Relaxed crystal structures

CoSbTe (P2/m), relaxed in r2SCAN:
{"group": "P2/m", "cell": {"a": 5.298, "b": 3.809, "c": 6.235, "beta": 90.94}, "sites": [["Co", "1a", 0, 0, 0], ["Co", "1h", 0.5, 0.5, 0.5], ["Te", "2m", 0.2215, 0, 0.357], ["Sb", "2n", 0.2825, 0.5, 0.8641]]}

CoNi2Sb3 (R-3c), relaxed in LDA:
{"group": "R-3c", "cell": {"a": 6.683, "c": 15.033}, "sites": [["Co", "6b", 0, 0, 0], ["Ni", "12c", 0, 0, 0.1685], ["Sb", "18e", 0.3384, 0, 0.25]]}

LaCoSb2 (P4/nmm), relaxed in LDA:
{"group": "P4/nmm", "origin": 2, "cell": {"a": 4.301, "c": 9.881}, "sites": [["La", "2c", 0.25, 0.25, 0.2587], ["Co", "2b", 0.75, 0.25, 0.5], ["Sb", "2a", 0.75, 0.25, 0], ["Sb", "2c", 0.25, 0.25, 0.6286]]}
